Relaxed structures from a DFT study of B at the Σ5 (210)[001] symmetric tilt grain boundary in fcc Rh

They can include metastable forms and reference structures, such as a clean host or a free molecule. Learned potentials proposed many of the starting structures, and made any amorphous part.

A slab (BRh150, net moment 5.4 μB), relaxed in r2SCAN with the first 25 atoms held:
151
Lattice="9.5015 -4.2492 0 0 8.4984 0 0 0 37.74" pbc="T T F"
Rh 8.548 -3.457 17.471
Rh 2.847 0.792 17.471
Rh 6.647 0.792 17.471
Rh 0.946 5.041 17.471
Rh 4.747 5.041 17.471
Rh 6.647 -1.758 18.122
Rh 0.947 2.491 18.122
Rh 4.747 2.491 18.122
Rh 8.548 2.491 18.122
Rh 2.847 6.74 18.122
Rh 0.947 0.028 19.313
Rh 4.747 0.028 19.313
Rh 8.548 0.028 19.313
Rh 2.847 4.278 19.313
Rh 6.647 4.278 19.313
Rh 6.647 -1.56 20.485
Rh 0.947 2.688 20.485
Rh 4.747 2.688 20.485
Rh 8.548 2.688 20.485
Rh 2.847 6.938 20.485
Rh 8.548 -3.306 21.118
Rh 2.847 0.943 21.118
Rh 6.647 0.943 21.118
Rh 0.946 5.192 21.118
Rh 4.747 5.192 21.118
B 8.546 -0.041 6.16
Rh 6.581 -0.082 6.403
Rh 1.008 4.167 6.404
Rh 2.87 -0.083 6.5
Rh 4.72 4.167 6.5
Rh 8.546 4.227 6.481
Rh 8.546 1.717 7.214
Rh 6.613 -2.654 7.259
Rh 0.977 1.595 7.259
Rh 4.735 1.626 7.265
Rh 2.856 5.875 7.265
Rh 4.746 -0.956 8.046
Rh 8.545 -0.978 8.044
Rh 2.844 3.293 8.045
Rh 6.635 3.303 8.014
Rh 0.954 7.552 8.014
Rh 8.546 -3.472 8.92
Rh 2.847 0.783 8.927
Rh 6.632 0.784 8.9
Rh 0.959 5.033 8.9
Rh 4.743 5.033 8.928
Rh 6.646 -1.749 9.772
Rh 0.945 2.5 9.772
Rh 4.757 2.492 9.789
Rh 8.546 2.484 9.762
Rh 2.833 6.742 9.789
Rh 0.942 -0.067 10.599
Rh 4.748 -0.073 10.601
Rh 8.547 -0.062 10.581
Rh 2.844 4.176 10.6
Rh 6.65 4.182 10.598
Rh 8.546 -2.622 11.459
Rh 2.846 1.625 11.46
Rh 6.65 1.626 11.451
Rh 0.941 5.875 11.451
Rh 4.745 5.874 11.46
Rh 2.847 -0.93 12.318
Rh 6.65 -0.931 12.32
Rh 0.943 3.318 12.319
Rh 4.746 3.319 12.318
Rh 8.547 3.321 12.322
Rh 0.946 0.762 13.128
Rh 4.748 0.761 13.129
Rh 8.547 0.762 13.125
Rh 2.844 5.01 13.129
Rh 6.646 5.011 13.128
Rh 4.746 -1.78 14.019
Rh 8.547 -1.778 14.019
Rh 2.846 2.469 14.019
Rh 6.648 2.466 14.013
Rh 0.945 6.715 14.012
Rh 2.847 -0.082 14.872
Rh 6.646 -0.082 14.874
Rh 0.948 4.167 14.874
Rh 4.748 4.167 14.872
Rh 8.548 4.167 14.874
Rh 6.646 -2.648 15.672
Rh 0.946 1.601 15.672
Rh 4.747 1.603 15.671
Rh 8.547 1.6 15.672
Rh 2.846 5.852 15.671
Rh 4.747 -0.912 16.568
Rh 8.548 -0.912 16.568
Rh 2.848 3.337 16.568
Rh 6.648 3.336 16.566
Rh 0.947 7.586 16.566
Rh 4.747 -0.757 22.038
Rh 8.548 -0.757 22.037
Rh 2.847 3.493 22.038
Rh 6.648 3.493 22.038
Rh 0.947 7.742 22.038
Rh 6.648 -2.474 22.91
Rh 0.947 1.775 22.91
Rh 4.747 1.776 22.91
Rh 8.548 1.775 22.91
Rh 2.847 6.025 22.91
Rh 2.847 0.09 23.712
Rh 6.648 0.09 23.712
Rh 0.947 4.339 23.712
Rh 4.747 4.339 23.712
Rh 8.548 4.339 23.712
Rh 4.747 -1.618 24.595
Rh 8.547 -1.618 24.595
Rh 2.846 2.631 24.595
Rh 6.647 2.632 24.595
Rh 0.946 6.881 24.595
Rh 0.947 0.937 25.454
Rh 4.747 0.937 25.454
Rh 8.548 0.937 25.454
Rh 2.847 5.186 25.454
Rh 6.648 5.186 25.454
Rh 2.846 -0.752 26.27
Rh 6.647 -0.752 26.27
Rh 0.946 3.498 26.27
Rh 4.746 3.498 26.27
Rh 8.547 3.498 26.27
Rh 8.547 -2.447 27.141
Rh 2.846 1.802 27.141
Rh 6.647 1.802 27.141
Rh 0.946 6.052 27.141
Rh 4.747 6.052 27.141
Rh 0.945 0.113 27.977
Rh 4.746 0.113 27.977
Rh 8.547 0.113 27.977
Rh 2.846 4.362 27.977
Rh 6.646 4.362 27.977
Rh 6.646 -1.592 28.814
Rh 0.946 2.657 28.814
Rh 4.746 2.657 28.814
Rh 8.547 2.657 28.814
Rh 2.846 6.906 28.814
Rh 8.546 -3.331 29.726
Rh 2.845 0.918 29.726
Rh 6.646 0.918 29.726
Rh 0.945 5.168 29.726
Rh 4.745 5.168 29.726
Rh 4.746 -0.763 30.489
Rh 8.547 -0.763 30.489
Rh 2.846 3.486 30.489
Rh 6.646 3.486 30.489
Rh 0.946 7.735 30.489
Rh 6.647 -2.457 31.247
Rh 0.946 1.792 31.247
Rh 4.747 1.792 31.247
Rh 8.547 1.792 31.247
Rh 2.846 6.042 31.247
